Relaxed structures: Fm-3m Rh(111) on P3121 AlPO4(0001)

13 cells of Rh(111) on 4 of AlPO4(0001), with [3-41] along [11-20]; the film is strained by +1.1% and +1.1% in the plane and −0.4% along its normal. The learned potential PET-MAD placed the film on the substrate, for up to three pairs of terminations. DFT then relaxed up to 6 Å on each side of the interface, with the rest of the substrate held and the rest of the film rigid, and the same atoms of each slab alone.

The interface (Al24O96P24Rh78), relaxed in r2SCAN+rVV10:
222
Lattice="-9.7838 0 0 4.8919 -8.473 0 0 0 48" pbc="T T F"
O -2.361 -8.274 7.235
O -4.807 -4.038 7.235
O 2.926 -8.211 7.493
O 0.48 -3.975 7.493
Al 4.187 -7.574 8.577
O -5.957 -5.863 8.617
O -1.262 -5.642 8.588
P -5.176 -4.503 8.559
P -0.474 -4.415 8.648
Al 1.741 -3.338 8.577
O -8.403 -1.627 8.617
O -3.708 -1.406 8.588
P -7.622 -0.267 8.559
P -2.92 -0.179 8.648
O -3.867 -7.634 9.187
O 1.276 -7.395 9.194
O -6.313 -3.398 9.187
O -1.17 -3.158 9.194
O -4.122 -4.649 9.682
O 0.852 -4.548 9.726
O -6.567 -0.412 9.682
O -1.594 -0.312 9.726
Al -3.585 -6.176 10.369
Al 1.243 -6.166 10.413
Al -6.031 -1.939 10.369
Al -1.204 -1.93 10.413
O -2.103 -5.99 11.202
O 2.772 -5.958 11.21
O -4.549 -1.753 11.202
O 0.326 -1.721 11.21
O -4.697 -6.685 11.642
O -7.143 -2.449 11.642
O 0.216 -6.67 11.714
O -2.23 -2.434 11.714
P -1.178 -6.508 12.294
P 3.709 -6.5 12.282
P -3.624 -2.271 12.294
P 1.263 -2.264 12.282
O -1.656 -7.855 12.816
O 3.236 -7.855 12.816
O -4.102 -3.619 12.816
O 0.79 -3.619 12.816
O -6.046 -5.511 13.45
O -1.154 -5.511 13.45
O -8.492 -1.275 13.45
O -3.6 -1.275 13.45
Al -5.081 -4.237 14.119
Al -0.189 -4.237 14.119
Al -7.526 0 14.119
Al -2.635 0 14.119
O -3.6 -7.198 14.788
O 1.292 -7.198 14.788
O -6.046 -2.962 14.788
O -1.154 -2.962 14.788
O -4.102 -4.854 15.421
O 0.79 -4.854 15.421
O -6.548 -0.618 15.421
O -1.656 -0.618 15.421
P -3.573 -6.189 15.933
P 1.319 -6.189 15.933
P -6.019 -1.952 15.933
P -1.127 -1.952 15.933
O -2.153 -5.979 16.444
O 2.739 -5.979 16.444
O -4.599 -1.743 16.444
O 0.293 -1.743 16.444
O -4.434 -6.717 17.078
O 0.458 -6.717 17.078
O -6.88 -2.48 17.078
O -1.988 -2.48 17.078
Al -1.129 -6.518 17.747
Al 3.763 -6.518 17.747
Al -3.575 -2.282 17.747
Al 1.317 -2.282 17.747
O -1.75 -7.992 18.416
O 3.142 -7.992 18.416
O -4.196 -3.755 18.416
O 0.696 -3.755 18.416
O -5.975 -5.362 19.049
O -1.083 -5.362 19.049
O -8.421 -1.125 19.049
O -3.529 -1.125 19.049
P -5.083 -4.237 19.56
P -0.191 -4.237 19.56
P -7.529 0 19.56
P -2.638 0 19.56
O -3.529 -7.348 20.072
O 1.363 -7.348 20.072
O -5.975 -3.111 20.072
O -1.083 -3.111 20.072
O -4.196 -4.718 20.705
O 0.696 -4.718 20.705
O -6.642 -0.481 20.705
O -1.75 -0.481 20.705
Al -3.575 -6.191 21.374
Al 1.317 -6.191 21.374
Al -6.021 -1.955 21.374
Al -1.129 -1.955 21.374
O -1.988 -5.993 22.043
O 2.904 -5.993 22.043
O -4.434 -1.756 22.043
O 0.458 -1.756 22.043
O -4.599 -6.73 22.677
O 0.293 -6.73 22.677
O -7.045 -2.494 22.677
O -2.153 -2.494 22.677
P -1.121 -6.468 23.214
P -6 -6.422 23.206
P -8.455 -2.266 23.195
P -3.556 -2.21 23.213
O 0.822 -3.592 23.74
O -1.683 -7.756 23.833
O 3.252 -7.693 23.844
O -4.077 -3.482 23.874
O -6.025 -5.306 24.221
O -1.104 -5.406 24.316
O -8.448 -1.229 24.304
O -3.522 -1.11 24.278
Al -2.836 -8.326 25.016
Al 0.22 -4.541 25.058
Al -5.208 -4.061 25.067
Al -2.218 -0.267 25.057
O -6.333 -2.772 25.547
O -4.014 -7.177 25.58
O 1.412 -5.763 25.574
O -0.966 -1.312 25.616
O -0.266 -3.572 26.415
O -4.519 -4.867 26.455
O -6.865 -0.449 26.531
O 1.967 -8.059 26.585
P 1.27 -6.626 26.827
P -6.192 -1.896 26.796
P -4.147 -6.306 26.862
P -0.746 -2.183 26.871
O -0.212 -6.94 26.963
O -4.705 -1.61 26.951
O -2.724 -6.248 27.464
O -2.158 -2.339 27.499
O -5.156 -6.912 27.81
O 0.239 -1.535 27.816
Al -1.557 -7.524 27.919
Al -3.364 -1.071 27.94
O 1.904 -5.952 28.009
O -6.851 -2.553 27.97
Rh -5.23 -7.246 29.909
Rh 0.335 -1.411 29.918
Rh -4.895 -0.094 29.931
Rh 1.862 -6.597 29.984
Rh -3.361 -5.3 30.021
Rh -6.002 -4.652 30.038
Rh 1.096 -4.016 30.043
Rh -1.55 -3.352 30.012
Rh -6.767 -2.068 29.988
Rh -2.634 -7.949 30.07
Rh -0.761 -5.948 30.052
Rh -4.146 -2.704 30.06
Rh -2.268 -0.703 30.089
Rh 1.49 -8.093 32.126
Rh 3.397 -6.192 32.114
Rh -7.144 -3.577 32.15
Rh -0.008 -2.907 32.119
Rh -5.289 -1.601 32.145
Rh -7.915 -1.004 32.131
Rh -0.699 -0.287 32.108
Rh -1.134 -7.476 32.155
Rh -3.767 -6.828 32.15
Rh 0.767 -5.518 32.166
Rh -1.888 -4.857 32.151
Rh -4.518 -4.244 32.156
Rh -2.645 -2.247 32.175
Rh -4.14 -8.338 34.314
Rh 3.006 -7.692 34.291
Rh 0.367 -7.04 34.302
Rh -2.269 -6.381 34.313
Rh -4.905 -5.737 34.322
Rh 2.248 -5.09 34.311
Rh -0.394 -4.433 34.305
Rh -3.025 -3.779 34.31
Rh -5.653 -3.128 34.304
Rh -8.293 -2.485 34.302
Rh -1.139 -1.826 34.297
Rh -3.766 -1.173 34.32
Rh -6.399 -0.522 34.303
Rh -2.639 -7.914 36.495
Rh -5.273 -7.262 36.495
Rh 1.877 -6.61 36.495
Rh -0.757 -5.958 36.495
Rh -3.391 -5.307 36.495
Rh -6.025 -4.655 36.495
Rh 1.124 -4.003 36.495
Rh -1.51 -3.351 36.495
Rh -4.144 -2.7 36.495
Rh -6.778 -2.048 36.495
Rh 0.372 -1.396 36.495
Rh -2.262 -0.744 36.495
Rh -4.896 -0.092 36.495
Rh 1.496 -8.131 38.65
Rh -1.138 -7.479 38.65
Rh -3.773 -6.827 38.65
Rh 3.377 -6.175 38.65
Rh 0.743 -5.524 38.65
Rh -1.891 -4.872 38.65
Rh -4.525 -4.22 38.65
Rh -7.159 -3.568 38.65
Rh -0.009 -2.917 38.65
Rh -2.644 -2.265 38.65
Rh -5.278 -1.613 38.65
Rh -7.912 -0.961 38.65
Rh -0.762 -0.309 38.65
Rh -4.147 -8.347 40.77
Rh 3.003 -7.695 40.77
Rh 0.369 -7.043 40.77
Rh -2.265 -6.391 40.77
Rh -4.899 -5.74 40.77
Rh 2.25 -5.088 40.77
Rh -0.384 -4.436 40.77
Rh -3.018 -3.784 40.77
Rh -5.652 -3.132 40.77
Rh -8.286 -2.481 40.77
Rh -1.136 -1.829 40.77
Rh -3.77 -1.177 40.77
Rh -6.405 -0.525 40.77

The strained slab of Fm-3m Rh(111) alone (Rh78), relaxed in r2SCAN+rVV10:
78
Lattice="-9.7838 0 0 4.8919 -8.473 0 0 0 24" pbc="T T F"
Rh -2.634 -7.932 6.63
Rh -5.267 -7.281 6.63
Rh 1.882 -6.63 6.63
Rh -0.75 -5.977 6.63
Rh -3.386 -5.325 6.63
Rh -6.02 -4.672 6.63
Rh 1.13 -4.023 6.63
Rh -1.504 -3.371 6.63
Rh -4.138 -2.719 6.629
Rh -6.772 -2.066 6.63
Rh 0.377 -1.415 6.63
Rh -2.256 -0.763 6.63
Rh -4.891 -0.111 6.63
Rh 1.504 -8.15 8.75
Rh -1.132 -7.498 8.749
Rh -3.765 -6.846 8.75
Rh 3.384 -6.193 8.75
Rh 0.751 -5.542 8.75
Rh -1.883 -4.89 8.75
Rh -7.152 -3.587 8.75
Rh -0.002 -2.935 8.75
Rh -2.636 -2.283 8.749
Rh -5.271 -1.632 8.75
Rh -4.518 -4.239 8.75
Rh -7.904 -0.98 8.75
Rh -0.755 -0.328 8.751
Rh -4.141 -8.366 10.903
Rh 3.008 -7.714 10.903
Rh 0.374 -7.062 10.903
Rh -2.26 -6.41 10.903
Rh -4.894 -5.758 10.903
Rh 2.256 -5.106 10.903
Rh -0.378 -4.455 10.903
Rh -3.012 -3.802 10.902
Rh -5.646 -3.151 10.904
Rh -8.28 -2.5 10.903
Rh -1.131 -1.848 10.903
Rh -3.765 -1.196 10.902
Rh -6.399 -0.544 10.903
Rh -2.634 -7.932 13.095
Rh -5.268 -7.28 13.095
Rh 1.882 -6.628 13.095
Rh -0.752 -5.976 13.095
Rh -3.386 -5.325 13.095
Rh -6.021 -4.673 13.095
Rh 1.129 -4.021 13.095
Rh -1.505 -3.369 13.095
Rh -4.139 -2.718 13.095
Rh -6.773 -2.066 13.095
Rh 0.377 -1.414 13.095
Rh -2.258 -0.762 13.095
Rh -4.892 -0.111 13.095
Rh 1.501 -8.149 15.25
Rh -1.134 -7.497 15.25
Rh -3.768 -6.845 15.25
Rh 3.382 -6.194 15.25
Rh 0.748 -5.542 15.25
Rh -1.886 -4.89 15.25
Rh -4.52 -4.238 15.25
Rh -7.154 -3.586 15.25
Rh -0.005 -2.935 15.25
Rh -2.639 -2.283 15.25
Rh -5.273 -1.631 15.25
Rh -7.907 -0.979 15.25
Rh -0.757 -0.328 15.25
Rh -4.142 -8.365 17.37
Rh 3.008 -7.713 17.37
Rh 0.374 -7.061 17.37
Rh -2.26 -6.41 17.37
Rh -4.894 -5.758 17.37
Rh 2.255 -5.106 17.37
Rh -0.379 -4.454 17.37
Rh -3.013 -3.802 17.37
Rh -5.647 -3.151 17.37
Rh -8.281 -2.499 17.37
Rh -1.131 -1.847 17.37
Rh -3.766 -1.195 17.37
Rh -6.4 -0.543 17.37
